Relaxed point defects in BaSeO3 (P21/m)

Each is one defect in a periodic cell, named by the atoms that it adds and removes. Nearby atoms may have rearranged, and its site needn't be the most stable one. Unless it was free, the lattice is the bulk crystal's, which may come from another functional.

Ba in place of one O atom (Ba13O35Se12, charge +1, atomic moments summing to 0.6 μB), loosely relaxed in r2SCAN:
60
Lattice="-7.0984 5.6601 -6.1615 -7.0984 -5.6601 -6.1615 -7.0069 5.6601 6.9789" pbc="T T T"
O -14.087 0.116 -10.21
Ba -11.852 1.417 -9.894
O -11.658 -0.145 -7.963
O -11.652 2.978 -7.96
Ba -9.157 1.414 -7.804
O -16.53 2.912 -7.696
Ba -14.312 1.417 -7.618
Se -11.881 -1.491 -6.928
O -8.837 -1.403 -6.894
O -8.833 4.232 -6.898
Se -11.882 4.321 -6.923
Se -16.608 4.267 -6.657
O -13.549 4.23 -6.602
O -18.27 4.322 -6.261
Se -7.07 -4.25 -5.48
O -9.986 1.416 -5.25
Se -7.193 1.418 -5.127
O -14.729 1.417 -4.908
Se -11.659 1.416 -4.915
Ba -9.419 -1.597 -4.144
O -7.277 0.11 -4.056
O -7.276 2.724 -4.052
Ba -9.422 4.426 -4.148
O -6.986 -2.942 -4.049
O -11.799 0.087 -3.852
O -11.799 2.743 -3.848
Ba -14.152 4.212 -3.822
O -11.907 5.757 -3.776
O -16.583 5.765 -3.662
O -16.545 2.732 -3.492
O -4.696 -0.05 -1.873
O -4.69 2.882 -1.879
Ba -2.291 1.413 -1.744
O -9.363 -0.111 -1.602
O -9.365 2.935 -1.592
Ba -7.067 1.417 -1.537
O -9.428 5.574 -1.547
Ba -11.74 1.412 -1.409
O -14.055 2.921 -1.397
O -14.007 5.54 -1.294
Ba -11.772 7.072 -1.302
O -14.005 8.61 -1.299
Se -9.509 4.227 -0.498
O -6.451 4.251 -0.445
Se -14.165 4.173 -0.241
Se -14.161 9.979 -0.247
O -11.172 4.18 -0.102
O -3.046 1.415 0.938
O -7.51 1.416 1.262
Se -4.707 1.418 1.31
Se -9.185 1.413 1.427
O -12.504 7.077 1.476
Se -9.297 7.075 1.601
Ba -7.053 4.277 2.334
O -4.804 2.738 2.387
O -9.49 2.73 2.487
Ba -11.883 4.652 2.518
Ba -11.881 9.501 2.516
O -9.445 5.759 2.67
O -6.956 5.569 4.756

Ba in place of one O atom (Ba13O35Se12, charge -1, atomic moments summing to 0.7 μB), loosely relaxed in r2SCAN:
60
Lattice="-7.0984 5.6601 -6.1615 -7.0984 -5.6601 -6.1615 -7.0069 5.6601 6.9789" pbc="T T T"
O -14.176 0.198 -10.099
Ba -11.976 1.708 -10.072
O -11.719 -0.072 -8.112
Ba -9.231 1.349 -7.936
O -11.586 2.899 -7.753
Ba -14.251 1.528 -7.64
O -16.565 2.871 -7.634
Se -11.886 -1.368 -7.006
O -8.84 4.064 -7.037
O -8.826 -1.58 -6.877
Se -11.85 4.301 -6.835
Se -16.565 4.262 -6.631
O -13.507 4.227 -6.452
O -18.226 4.385 -6.254
Se -7.052 -4.868 -5.679
O -9.992 1.544 -5.262
Se -7.242 1.661 -5.236
Se -11.646 1.396 -4.893
O -14.754 1.46 -4.901
O -7.397 0.314 -4.234
Ba -9.491 4.416 -4.155
Ba -9.158 -1.73 -4.081
O -7.275 2.896 -4.08
O -11.692 0.063 -3.833
O -11.865 2.719 -3.82
Ba -14.241 4.185 -3.78
O -12.005 5.78 -3.777
Ba -18.931 4.027 -3.621
O -6.758 -2.379 -3.494
O -16.615 2.662 -3.464
O -16.731 5.66 -3.368
O -4.668 2.929 -1.877
O -4.696 -0.087 -1.828
Ba -2.298 1.328 -1.741
O -9.277 -0.162 -1.62
Ba -7.069 1.458 -1.583
O -9.434 2.936 -1.642
O -9.443 5.558 -1.506
O -14.027 8.479 -1.518
Ba -11.695 1.3 -1.391
O -14.017 2.811 -1.355
Ba -11.771 7.058 -1.317
O -13.985 5.443 -1.2
Se -9.534 4.184 -0.487
O -6.452 4.352 -0.521
Se -14.163 9.794 -0.376
Se -14.154 4.06 -0.199
O -11.194 4.164 -0.058
O -3.043 1.309 0.942
O -7.51 1.845 0.972
Se -4.714 1.428 1.29
O -12.543 7.256 1.405
Se -9.132 1.225 1.488
Se -9.318 7.031 1.605
Ba -7.079 4.195 2.237
O -4.719 2.748 2.359
O -9.362 2.565 2.638
Ba -12.019 4.891 2.573
O -9.412 5.704 2.665
O -6.931 5.446 4.686

Ba in place of one O atom (Ba13O35Se12, charge -3, atomic moments summing to 0.6 μB), loosely relaxed in r2SCAN:
60
Lattice="-7.0984 5.6601 -6.1615 -7.0984 -5.6601 -6.1615 -7.0069 5.6601 6.9789" pbc="T T T"
Ba -12.298 1.482 -9.827
O -11.439 -0.229 -7.953
Ba -9.259 1.39 -7.979
O -16.572 2.891 -7.646
O -11.579 2.857 -7.586
Ba -14.299 1.414 -7.423
O -8.778 -1.575 -7.024
O -8.816 4.25 -6.983
Se -11.748 -1.539 -6.922
Se -11.784 4.35 -6.809
Se -16.67 4.28 -6.657
O -13.453 4.408 -6.453
O -18.337 4.294 -6.313
O -9.947 1.056 -5.342
Se -7.22 1.453 -5.305
Se -11.595 1.285 -4.976
O -14.762 1.566 -4.776
O -7.299 0.16 -4.223
O -7.334 2.719 -4.198
Ba -9.084 -1.812 -4.144
Ba -9.093 4.702 -4.063
O -11.609 2.704 -4.025
Ba -14.324 4.438 -3.927
O -11.863 0.043 -3.829
O -11.895 5.762 -3.754
O -16.677 5.894 -3.607
O -16.667 2.779 -3.444
O -6.829 -2.436 -3.235
O -6.862 5.381 -3.203
O -4.605 -0.139 -1.908
O -4.712 2.805 -1.866
Ba -2.231 1.385 -1.797
O -13.981 3.044 -1.734
O -9.31 2.995 -1.669
O -9.394 -0.128 -1.633
Ba -7.085 1.36 -1.573
Ba -11.759 1.439 -1.515
O -9.519 5.608 -1.436
O -14.044 8.54 -1.39
O -14.019 5.587 -1.29
Ba -11.784 7.082 -1.289
Se -14.112 4.089 -0.388
Se -9.488 4.171 -0.439
Se -14.158 9.987 -0.404
O -6.287 4.272 -0.316
O -11.159 4.082 -0.062
Se -13.902 1.355 0.91
O -3.057 1.411 0.905
O -7.699 1.384 1.167
Se -4.714 1.405 1.312
Se -9.438 1.636 1.407
O -12.511 7.129 1.399
Se -9.344 7.157 1.619
Ba -7.149 4.142 2.225
O -4.795 2.728 2.378
Ba -11.954 4.641 2.548
O -9.499 5.8 2.628
Ba -11.997 9.637 2.597
O -9.715 2.796 2.709
O -7.004 5.439 4.462

Ba in place of one Se atom (Ba13O36Se11, charge -2), loosely relaxed in r2SCAN:
60
Lattice="-7.0984 5.6601 -6.1615 -7.0984 -5.6601 -6.1615 -7.0069 5.6601 6.9789" pbc="T T T"
O -11.693 -0.076 -7.877
Ba -14.133 1.418 -7.898
Ba -9.415 1.415 -7.932
O -11.69 2.909 -7.877
O -16.513 2.913 -7.667
Se -11.832 -1.447 -6.882
Se -11.831 4.278 -6.88
O -8.82 -1.392 -6.844
O -8.821 4.209 -6.844
Se -16.622 4.243 -6.62
O -13.492 4.341 -6.5
O -18.302 4.288 -6.339
Ba -7.356 -4.247 -5.509
Se -6.984 1.418 -5.159
O -10.068 1.413 -5.145
O -14.77 1.418 -4.981
Se -11.75 1.413 -4.801
O -7.083 0.118 -4.078
O -7.086 2.712 -4.071
Ba -9.383 -1.365 -4.008
Ba -9.383 4.199 -4.008
Ba -14.201 4.27 -3.864
O -11.821 5.756 -3.792
O -7.223 -2.635 -3.731
O -11.89 0.092 -3.73
O -11.89 2.736 -3.734
O -7.222 5.466 -3.731
O -16.583 2.749 -3.587
Ba -18.993 4.515 -3.521
O -16.51 5.757 -3.46
Ba -2.457 1.416 -2.052
O -4.621 -0.112 -1.858
O -4.622 2.944 -1.861
O -9.306 -0.092 -1.521
Ba -6.985 1.415 -1.507
O -9.306 2.925 -1.518
O -9.413 5.581 -1.509
O -14.052 5.57 -1.365
O -14.05 8.582 -1.368
O -14.076 2.913 -1.3
Ba -11.714 7.075 -1.276
Ba -11.642 1.416 -1.146
Se -9.523 4.254 -0.459
O -6.394 4.146 -0.34
Se -14.167 4.274 -0.267
Se -14.168 9.873 -0.264
O -11.202 4.211 -0.177
O -2.998 1.411 0.834
O -7.595 1.416 1.311
Se -4.643 1.413 1.293
O -12.353 7.083 1.365
O -11.847 1.418 1.485
Se -9.341 7.078 1.507
Se -9.333 1.416 1.608
Ba -7.103 4.22 2.298
O -4.721 2.734 2.366
Ba -11.892 3.977 2.641
O -9.482 5.746 2.575
O -9.411 2.736 2.701
O -6.981 5.577 4.869

Ba in place of one Se atom (Ba13O36Se11, charge -1, atomic moments summing to 0.8 μB), loosely relaxed in r2SCAN:
60
Lattice="-7.0984 5.6601 -6.1615 -7.0984 -5.6601 -6.1615 -7.0069 5.6601 6.9789" pbc="T T T"
O -11.717 -0.107 -7.855
Ba -14.122 1.417 -7.903
Ba -9.436 1.415 -7.88
O -11.716 2.935 -7.854
O -16.498 2.922 -7.66
Se -11.84 -1.485 -6.869
Se -11.838 4.313 -6.868
O -8.807 -1.383 -6.847
O -8.808 4.206 -6.846
Se -16.64 4.259 -6.621
O -13.499 4.412 -6.497
O -18.318 4.262 -6.316
Ba -7.201 -4.247 -5.534
O -10.071 1.416 -5.158
Se -7.018 1.418 -5.138
O -14.745 1.419 -4.995
Se -11.759 1.416 -4.871
O -7.138 0.126 -4.052
Ba -9.372 -1.407 -4.019
O -7.14 2.707 -4.049
Ba -9.373 4.242 -4.02
Ba -14.228 4.306 -3.878
O -7.125 -2.643 -3.788
O -11.918 0.089 -3.801
O -11.918 2.743 -3.802
O -7.124 5.474 -3.786
O -11.795 5.761 -3.796
O -16.55 2.742 -3.585
Ba -18.985 4.291 -3.467
O -16.604 5.741 -3.376
Ba -2.412 1.415 -2.03
O -4.608 -0.086 -1.86
O -4.609 2.914 -1.862
O -9.373 -0.089 -1.547
Ba -7.033 1.414 -1.474
O -9.373 2.921 -1.547
O -9.399 5.569 -1.503
Ba -11.675 1.415 -1.371
O -14.055 5.582 -1.386
O -14.052 8.572 -1.385
O -14.051 2.921 -1.289
Ba -11.702 7.075 -1.255
Se -9.541 4.234 -0.462
O -6.402 4.077 -0.338
Se -14.157 4.299 -0.275
Se -14.157 9.851 -0.268
O -11.219 4.232 -0.155
O -2.892 1.412 0.886
O -7.85 1.418 1.202
Se -4.563 1.414 1.294
O -12.366 7.08 1.439
O -11.466 1.417 1.493
Se -9.31 7.077 1.498
Se -9.577 1.416 1.735
Ba -7.129 4.185 2.283
O -4.695 2.729 2.362
O -9.449 5.752 2.577
Ba -11.885 4.201 2.696
O -9.505 2.75 2.786
O -6.953 5.571 4.88

Se in place of one O atom (Ba12O35Se13, charge +2), loosely relaxed in r2SCAN:
60
Lattice="-7.0984 5.6601 -6.1615 -7.0984 -5.6601 -6.1615 -7.0069 5.6601 6.9789" pbc="T T T"
O -11.883 -0.117 -8.106
Ba -9.394 1.364 -7.976
O -11.634 2.959 -8.009
O -16.381 2.962 -7.745
Ba -14.004 1.565 -7.634
Se -11.853 -1.416 -6.992
O -8.709 -1.388 -6.862
Se -11.762 4.255 -6.911
O -8.811 4.001 -6.723
Se -16.519 4.301 -6.697
O -13.446 4.258 -6.584
O -18.187 4.28 -6.327
Se -7.047 -3.791 -5.315
O -10.188 1.189 -5.243
Se -6.943 1.426 -5.128
O -14.677 1.45 -5.021
Se -11.864 1.184 -4.85
Ba -9.451 -1.285 -4.105
O -7.096 0.109 -4.064
Ba -9.617 3.578 -4.052
Se -9.036 6.626 -4.147
O -6.734 -2.767 -4.021
O -7.084 2.734 -4.026
O -11.753 5.721 -3.987
Ba -14.169 4.231 -3.879
O -12.004 2.531 -3.814
O -11.914 -0.073 -3.706
O -16.494 2.761 -3.631
Ba -18.796 4.132 -3.585
O -16.535 5.717 -3.48
O -4.575 2.906 -1.875
O -4.517 -0.046 -1.773
O -9.163 5.444 -1.729
O -9.323 -0.062 -1.643
Ba -6.97 1.39 -1.521
O -9.397 2.81 -1.442
O -13.948 2.955 -1.375
O -13.956 5.597 -1.385
O -14 8.543 -1.324
Ba -11.764 1.266 -1.23
Ba -11.627 7.076 -1.229
Se -9.385 4.246 -0.516
O -6.384 4.097 -0.357
Se -14.057 4.287 -0.308
Se -14.171 9.797 -0.174
O -11.036 4.427 -0.124
O -3.034 1.633 0.681
O -7.619 1.371 1.254
Se -4.817 1.45 1.256
O -12.275 7.096 1.516
Se -9.241 7.08 1.489
O -12.761 0.821 1.61
Se -9.307 1.347 1.582
O -4.795 2.671 2.387
Ba -7.14 4.174 2.376
O -9.501 2.698 2.599
O -9.319 5.806 2.619
Ba -11.606 4.458 2.664
O -7.051 5.524 4.986
Ba -9.241 7.166 5.004

Se in place of one O atom (Ba12O35Se13, charge +4), loosely relaxed in r2SCAN:
60
Lattice="-7.0984 5.6601 -6.1615 -7.0984 -5.6601 -6.1615 -7.0069 5.6601 6.9789" pbc="T T T"
O -11.791 -0.135 -8.042
Ba -9.518 1.502 -7.961
O -11.769 3.027 -7.939
Ba -14.113 1.387 -7.715
O -16.41 2.934 -7.749
Se -11.886 -1.461 -6.971
O -8.853 4.319 -6.775
O -8.721 -1.846 -6.692
Se -16.556 4.238 -6.656
Se -11.917 4.17 -6.674
O -13.606 4.285 -6.568
O -18.238 4.236 -6.326
O -10.085 1.347 -5.235
Se -7.855 -4.459 -5.143
Se -6.954 1.365 -5.069
O -14.67 1.614 -5.089
Se -11.783 1.341 -4.958
O -7.066 -3.034 -4.564
O -7.249 5.696 -4.136
Ba -9.405 -1.227 -4.011
O -7.036 0.043 -3.98
O -7.139 2.671 -3.994
Ba -9.519 3.914 -4.042
Ba -14.24 4.329 -3.985
O -11.912 -0.027 -3.94
O -11.743 5.759 -3.929
Ba -4.479 -0.838 -3.754
O -11.937 2.62 -3.836
O -16.526 2.771 -3.573
Ba -18.88 4.126 -3.54
O -16.612 5.791 -3.436
O -4.588 2.872 -1.87
O -14.111 2.906 -1.662
O -9.316 -0.089 -1.554
Ba -11.732 1.143 -1.534
O -9.372 2.801 -1.527
Ba -6.997 1.42 -1.42
O -9.524 5.432 -1.434
O -4.484 0.016 -1.266
O -14.139 8.532 -1.28
Ba -11.699 7.184 -1.14
O -14.032 5.518 -0.993
Se -9.62 4.07 -0.462
Se -14.246 3.991 -0.426
O -11.449 3.955 -0.41
O -6.455 4.135 -0.435
Se -14.201 9.87 -0.218
Se -12.524 3.076 0.967
O -7.763 1.502 1.291
Se -4.26 1.473 1.391
Se -9.212 7.169 1.46
Se -9.439 1.419 1.615
O -12.278 7.074 1.578
O -2.338 1.476 1.813
Ba -7.103 4.13 2.304
O -4.62 2.714 2.427
O -9.216 5.821 2.52
O -9.716 2.783 2.613
O -6.967 5.513 4.847
Ba -9.286 7.046 4.962

Se in place of one O atom (Ba12O35Se13, charge -2), loosely relaxed in r2SCAN:
60
Lattice="-7.0984 5.6601 -6.1615 -7.0984 -5.6601 -6.1615 -7.0069 5.6601 6.9789" pbc="T T T"
O -11.743 -0.153 -7.97
Ba -9.382 1.421 -7.974
Ba -14.06 1.583 -7.834
O -11.598 2.971 -7.81
O -16.523 2.849 -7.623
O -8.868 4.187 -6.983
Se -11.852 -1.509 -6.935
O -8.848 -1.534 -6.919
Se -11.81 4.326 -6.815
Se -16.611 4.218 -6.63
O -13.467 4.32 -6.416
O -18.277 4.234 -6.278
Se -7.405 -4.555 -5.35
O -10.021 1.456 -5.287
Se -7.089 1.62 -5.178
Se -11.697 1.368 -5.013
O -14.738 1.455 -4.921
Ba -4.966 -1.289 -4.217
O -7.262 0.275 -4.177
Ba -9.212 -1.665 -4.089
Ba -9.552 4.258 -4.099
O -11.822 0.015 -3.983
O -7.21 2.866 -4.014
O -11.899 2.676 -3.917
O -7.442 5.797 -3.879
Ba -14.197 4.198 -3.802
O -11.923 5.727 -3.688
O -16.587 2.727 -3.515
Ba -18.911 4.2 -3.503
O -16.451 5.733 -3.467
O -7.024 -2.3 -3.322
O -4.622 2.862 -1.893
O -4.644 -0.037 -1.77
Ba -2.298 1.377 -1.817
O -9.36 -0.155 -1.584
Ba -11.697 1.292 -1.574
O -9.324 5.56 -1.599
Ba -7.06 1.369 -1.546
O -9.46 2.92 -1.529
O -14.02 8.552 -1.351
O -13.987 2.896 -1.345
O -14.042 5.541 -1.225
Ba -11.73 7.067 -1.206
Se -9.521 4.288 -0.491
O -6.417 4.068 -0.408
Se -14.189 9.919 -0.303
Se -14.169 4.168 -0.212
O -11.173 4.433 -0.118
O -3.081 1.283 0.902
O -7.559 1.395 1.242
Se -4.722 1.365 1.362
Se -12.152 1.503 1.533
O -12.412 7.263 1.494
Se -9.232 1.399 1.618
Se -9.307 7.056 1.584
Ba -7.068 4.209 2.275
O -4.738 2.697 2.42
O -9.356 2.726 2.68
O -9.407 5.752 2.671
O -6.949 5.508 4.693

Se in place of one O atom (Ba12O35Se13, charge -4), loosely relaxed in r2SCAN:
60
Lattice="-7.0984 5.6601 -6.1615 -7.0984 -5.6601 -6.1615 -7.0069 5.6601 6.9789" pbc="T T T"
O -11.682 3.005 -8.189
Ba -9.354 1.386 -7.972
O -11.739 -0.079 -7.885
Ba -14.096 1.539 -7.795
O -16.497 2.92 -7.697
Se -11.821 4.215 -6.992
Se -11.849 -1.427 -6.856
O -8.805 -1.194 -6.9
O -8.904 3.964 -6.798
O -13.505 4.299 -6.679
Se -16.505 4.203 -6.578
O -18.147 4.247 -6.124
Se -7.034 -3.356 -5.496
O -10.09 1.294 -5.215
Se -7.018 1.301 -5.153
Se -11.847 1.564 -5.194
O -14.783 1.391 -5.03
Se -7.268 5.562 -4.156
O -7.131 -0.004 -4.076
Ba -9.696 3.865 -4.116
Ba -9.711 -1.295 -4.043
O -7.216 2.577 -4.041
O -7.192 -2.689 -3.893
O -11.774 5.602 -3.908
Ba -14.163 4.244 -3.817
O -12.084 2.484 -3.708
O -16.44 2.707 -3.452
Ba -18.819 4.091 -3.509
O -16.652 5.755 -3.522
O -11.781 -0.455 -3.02
O -4.568 -0.043 -1.848
O -4.559 2.941 -1.816
Ba -2.223 1.479 -1.719
O -14.092 5.65 -1.586
O -9.331 5.604 -1.578
Ba -6.974 1.406 -1.516
O -9.39 2.937 -1.49
O -9.208 -0.096 -1.414
Ba -11.74 1.269 -1.298
O -13.985 3.068 -1.314
Ba -11.778 7.063 -1.309
O -14.032 8.617 -1.32
Se -9.446 4.322 -0.477
O -6.413 4.076 -0.356
Se -14.104 4.414 -0.214
O -11.102 4.452 -0.097
Se -14.229 9.808 -0.086
O -3.086 1.528 0.789
O -7.699 1.263 1.167
Se -4.706 1.305 1.215
O -12.337 1.955 1.334
O -12.327 7.069 1.531
Se -9.356 1.409 1.557
Se -9.309 7.052 1.617
O -4.888 2.539 2.357
Ba -6.842 4.403 2.439
O -9.381 2.734 2.621
Ba -11.741 4.302 2.576
O -9.371 5.759 2.721
O -7.085 5.577 5.147

Se in place of one O atom (Ba12O35Se13, charge +3, atomic moments summing to 0.8 μB), loosely relaxed in r2SCAN:
60
Lattice="-7.0984 5.6601 -6.1615 -7.0984 -5.6601 -6.1615 -7.0069 5.6601 6.9789" pbc="T T T"
O -11.826 -0.116 -8.101
Ba -9.384 1.352 -8.02
O -11.619 2.968 -8.049
O -16.348 2.933 -7.785
Ba -13.929 1.567 -7.588
Se -11.848 -1.412 -6.983
Se -11.755 4.254 -6.935
O -8.709 -1.453 -6.805
O -8.797 4.137 -6.734
Se -16.497 4.261 -6.712
O -13.426 4.21 -6.564
O -18.166 4.231 -6.348
Se -7.146 -3.983 -5.267
O -10.171 1.244 -5.258
Se -6.928 1.433 -5.137
O -14.679 1.409 -4.99
Se -11.845 1.23 -4.845
Ba -9.582 3.654 -4.166
O -6.908 -2.806 -4.103
Ba -9.458 -1.218 -4.128
O -7.089 0.117 -4.071
O -7.082 2.753 -4.054
O -11.868 5.729 -3.927
O -11.955 2.564 -3.792
Ba -14.172 4.182 -3.822
Se -9.28 6.698 -3.794
O -11.899 -0.042 -3.725
O -16.482 2.737 -3.59
Ba -18.757 4.114 -3.565
O -16.494 5.727 -3.52
Ba -2.253 1.465 -1.946
O -9.083 5.501 -1.865
O -4.556 -0.047 -1.796
O -4.572 2.899 -1.849
O -9.294 -0.079 -1.625
Ba -6.958 1.406 -1.557
O -9.372 2.861 -1.522
O -13.919 2.893 -1.258
O -13.976 5.549 -1.334
O -14.055 8.555 -1.329
Ba -11.726 1.255 -1.247
Ba -11.71 7.126 -1.207
Se -9.354 4.29 -0.616
O -6.393 4.146 -0.386
Se -14.057 4.256 -0.237
O -10.978 4.516 -0.211
Se -14.155 9.833 -0.199
O -3.017 1.481 0.813
O -7.536 1.374 1.245
Se -4.917 1.431 1.274
Se -9.241 1.345 1.536
O -12.26 7.095 1.52
Se -9.251 7.072 1.509
O -12.743 0.811 1.663
O -4.846 2.688 2.353
Ba -7.152 4.228 2.358
O -9.475 2.707 2.524
Ba -11.639 4.407 2.631
O -9.38 5.782 2.611
O -6.992 5.539 4.94

Se in place of one O atom (Ba12O35Se13, charge +1, atomic moments summing to 0.7 μB), loosely relaxed in r2SCAN:
60
Lattice="-7.0984 5.6601 -6.1615 -7.0984 -5.6601 -6.1615 -7.0069 5.6601 6.9789" pbc="T T T"
O -11.883 -0.098 -8.106
Ba -9.413 1.358 -7.965
O -11.656 2.966 -7.991
O -16.386 2.951 -7.765
Ba -14.006 1.595 -7.584
Se -11.873 -1.417 -7.012
O -8.737 -1.354 -6.92
Se -11.776 4.278 -6.913
O -8.853 3.967 -6.769
Se -16.538 4.285 -6.711
O -13.462 4.301 -6.599
O -18.205 4.253 -6.342
Se -6.944 -3.801 -5.371
O -10.222 1.159 -5.239
Se -6.968 1.421 -5.119
O -14.701 1.551 -5.011
Se -11.899 1.134 -4.848
O -6.757 -2.645 -4.15
Ba -9.448 -1.392 -4.137
Ba -9.698 3.583 -4.112
Se -8.474 6.33 -4.057
O -7.118 0.133 -4.025
O -7.12 2.75 -4.047
Ba -14.176 4.277 -3.905
O -11.631 5.677 -3.939
O -12.057 2.498 -3.835
O -11.925 -0.104 -3.688
O -16.541 2.784 -3.586
Ba -18.854 4.184 -3.619
O -16.566 5.716 -3.496
Ba -2.244 1.536 -1.913
O -4.629 2.93 -1.927
O -4.519 -0.038 -1.791
O -9.339 -0.073 -1.645
Ba -6.97 1.402 -1.488
O -9.386 2.818 -1.52
O -9.27 5.485 -1.514
O -13.963 2.987 -1.427
O -13.973 5.623 -1.425
O -13.988 8.545 -1.296
Ba -11.774 1.281 -1.223
Ba -11.623 7.055 -1.246
Se -9.447 4.163 -0.462
O -6.406 4.134 -0.366
Se -14.08 4.308 -0.346
Se -14.206 9.803 -0.162
O -11.117 4.211 -0.089
O -3.057 1.701 0.669
O -7.69 1.391 1.228
Se -4.654 1.424 1.28
O -12.495 1.008 1.549
O -12.302 7.093 1.512
Se -9.258 7.122 1.516
Se -9.362 1.373 1.594
O -4.748 2.641 2.447
Ba -7.114 4.098 2.384
O -9.283 5.815 2.612
O -9.508 2.694 2.664
Ba -11.609 4.467 2.672
O -7.067 5.526 4.995

Se in place of one O atom (Ba12O35Se13, charge -1, atomic moments summing to 0.6 μB), loosely relaxed in r2SCAN:
60
Lattice="-7.0984 5.6601 -6.1615 -7.0984 -5.6601 -6.1615 -7.0069 5.6601 6.9789" pbc="T T T"
O -11.726 -0.136 -7.977
Ba -9.353 1.442 -7.973
O -11.711 2.971 -7.967
Ba -14.098 1.423 -7.735
O -16.417 2.904 -7.72
Se -11.858 -1.476 -6.93
O -8.84 -1.486 -6.878
Se -11.869 4.296 -6.906
O -8.865 4.272 -6.867
Se -16.584 4.221 -6.657
O -13.541 4.288 -6.557
O -18.241 4.119 -6.286
O -10.032 1.424 -5.297
Se -7.289 -4.309 -5.141
Se -7.078 1.446 -5.098
Se -11.712 1.399 -5.042
O -14.748 1.41 -4.912
Ba -9.455 -1.513 -4.129
Ba -9.519 4.291 -4.108
O -11.863 0.056 -3.995
O -7.222 0.113 -4.04
O -11.894 2.721 -3.97
O -7.224 2.744 -3.999
O -7.255 -2.96 -3.919
O -7.355 5.773 -3.885
Ba -14.191 4.242 -3.816
O -11.892 5.748 -3.713
O -16.556 2.739 -3.493
Ba -18.917 4.162 -3.506
O -16.43 5.747 -3.445
O -4.639 2.872 -1.857
O -4.666 -0.041 -1.82
Ba -2.274 1.403 -1.758
O -9.405 -0.122 -1.59
Ba -11.733 1.367 -1.614
O -9.321 5.582 -1.578
Ba -7.068 1.431 -1.489
O -9.472 2.948 -1.536
O -14.012 2.93 -1.377
O -14.032 5.562 -1.222
Ba -11.74 7.094 -1.192
O -14.033 8.614 -1.232
Se -9.508 4.298 -0.479
O -6.428 4.16 -0.406
Se -14.162 4.177 -0.212
Se -14.177 9.997 -0.174
O -11.152 4.466 -0.079
O -3.041 1.377 0.94
O -7.522 1.406 1.27
Se -12.024 1.431 1.422
Se -4.699 1.4 1.363
Se -9.201 1.411 1.643
O -12.403 7.113 1.572
Se -9.317 7.07 1.606
O -4.762 2.729 2.43
Ba -7.084 4.229 2.356
O -9.329 2.749 2.698
Ba -11.834 4.364 2.676
O -9.453 5.761 2.69
O -6.929 5.56 4.785

Se in place of one O atom (Ba12O35Se13, charge -3, atomic moments summing to 0.6 μB), loosely relaxed in r2SCAN:
60
Lattice="-7.0984 5.6601 -6.1615 -7.0984 -5.6601 -6.1615 -7.0069 5.6601 6.9789" pbc="T T T"
O -11.693 3.009 -8.201
Ba -9.4 1.404 -7.972
O -11.773 -0.086 -7.912
Ba -14.091 1.562 -7.743
O -16.474 2.934 -7.69
O -8.855 -1.242 -6.96
Se -11.826 4.214 -6.997
Se -11.869 -1.429 -6.869
O -8.894 3.938 -6.781
O -13.512 4.285 -6.678
Se -16.5 4.222 -6.574
O -18.144 4.248 -6.118
Se -7.046 -3.527 -5.386
O -10.095 1.29 -5.227
Se -11.856 1.545 -5.199
Se -7.021 1.364 -5.11
O -14.772 1.406 -5.041
Se -7.244 5.597 -4.189
Ba -9.743 3.848 -4.097
Ba -9.719 -1.272 -4.034
O -7.14 0.053 -4.044
O -7.192 2.647 -4
O -7.181 -2.65 -3.91
Ba -14.152 4.236 -3.851
O -11.775 5.61 -3.898
O -12.083 2.487 -3.726
O -16.447 2.712 -3.483
Ba -18.769 4.084 -3.491
O -16.621 5.757 -3.492
O -11.79 -0.447 -3.036
O -4.576 -0.04 -1.844
O -4.566 2.934 -1.819
Ba -2.252 1.468 -1.748
O -9.293 5.588 -1.611
Ba -6.979 1.408 -1.491
O -9.41 2.931 -1.489
O -14.04 5.627 -1.477
O -9.22 -0.082 -1.416
O -14.038 3.019 -1.361
Ba -11.742 1.264 -1.323
Ba -11.718 7.095 -1.304
O -14.031 8.591 -1.341
Se -9.449 4.324 -0.49
O -6.433 4.078 -0.38
Se -14.169 4.347 -0.273
O -11.105 4.489 -0.113
Se -14.223 9.77 -0.104
O -3.036 1.5 0.806
O -7.681 1.272 1.196
Se -4.667 1.31 1.219
O -12.355 1.983 1.344
O -12.339 7.09 1.538
Se -9.342 1.406 1.572
Se -9.302 7.053 1.592
O -4.851 2.546 2.356
Ba -6.846 4.393 2.42
O -9.391 2.74 2.621
Ba -11.724 4.348 2.579
O -9.362 5.765 2.701
O -7.088 5.563 5.17

Se in place of one Ba atom (Ba11O36Se13, charge +4), loosely relaxed in r2SCAN:
60
Lattice="-7.0984 5.6601 -6.1615 -7.0984 -5.6601 -6.1615 -7.0069 5.6601 6.9789" pbc="T T T"
O -11.928 -0.069 -8.024
O -11.917 2.894 -8.029
Ba -9.519 1.416 -7.922
O -16.148 2.696 -7.674
Se -14.941 1.429 -7.297
Se -11.972 -1.397 -6.999
Se -11.982 4.212 -6.993
O -8.897 -1.429 -6.838
O -8.897 4.237 -6.846
Se -16.453 4.24 -6.549
O -13.605 4.378 -6.523
O -18.071 3.954 -6.276
O -14.973 1.418 -5.595
O -10.091 1.418 -5.197
Se -6.927 1.413 -5.065
Se -7.048 -4.237 -4.977
Se -11.773 1.418 -4.871
Ba -9.504 -1.342 -4.159
Ba -9.504 4.175 -4.165
O -7.198 -2.899 -3.983
O -7.114 0.089 -4.026
O -7.114 2.732 -4.021
O -7.19 5.717 -4.023
O -11.911 0.097 -3.789
O -11.914 2.737 -3.788
Ba -14.145 4.334 -3.777
O -11.78 5.756 -3.765
O -16.577 2.721 -3.643
Ba -18.946 4.306 -3.515
O -16.605 5.741 -3.498
O -4.645 -0.103 -1.854
O -4.635 2.924 -1.865
Ba -2.319 1.407 -1.765
O -9.34 -0.237 -1.554
O -9.334 3.081 -1.559
Ba -6.973 1.412 -1.495
O -9.026 5.806 -1.525
Ba -11.789 1.414 -1.334
O -14.072 2.929 -1.286
O -14.106 5.579 -1.277
Ba -11.864 7.072 -1.297
O -14.098 8.564 -1.281
Se -9.34 4.264 -0.392
O -6.486 4.083 -0.343
Se -14.239 4.25 -0.218
Se -14.237 9.888 -0.216
O -10.956 4.557 -0.114
O -2.871 1.419 0.946
O -7.743 1.421 1.208
Se -4.533 1.419 1.324
O -12.44 1.44 1.446
Se -9.39 1.425 1.63
O -12.205 7.076 1.616
Se -9.805 7.075 1.556
O -4.681 2.736 2.401
Ba -7.043 4.158 2.39
O -9.476 5.772 2.521
O -9.501 2.757 2.677
Ba -11.846 4.185 2.651
O -6.97 5.556 4.887
